Relaxed structures from a DFT study of a free-standing 0.61 nm diameter [110] nanowire of ZrN (Fm-3m); 8 atoms per repeat

They can include metastable forms, forms that only their symmetry keeps from distorting, and reference structures, such as a clean host or a free molecule. Many lattices were held, and may come from another functional.

A wire (4 N and 4 Zr atoms), relaxed in PBEsol:
8
Lattice="3.2402 0 0 0 16.4 0 0 -8.2 14.2028" pbc="T F F"
N 1.62 4.576 4.759
Zr 0 3.707 5.815
Zr 1.62 6.224 5.81
N 1.62 2.634 7.136
N 0 5.566 7.067
Zr 0 1.976 8.393
Zr 1.62 4.493 8.388
N 0 3.624 9.444

A wire (4 N and 4 Zr atoms), relaxed in r2SCAN:
8
Lattice="3.2402 0 0 0 16.4 0 0 -8.2 14.2028" pbc="T F F"
N 1.62 4.586 4.763
Zr 0 3.707 5.794
Zr 1.62 6.28 5.771
N 0 5.532 7.049
N 1.62 2.668 7.154
Zr 0 1.92 8.432
Zr 1.62 4.493 8.409
N 0 3.614 9.439
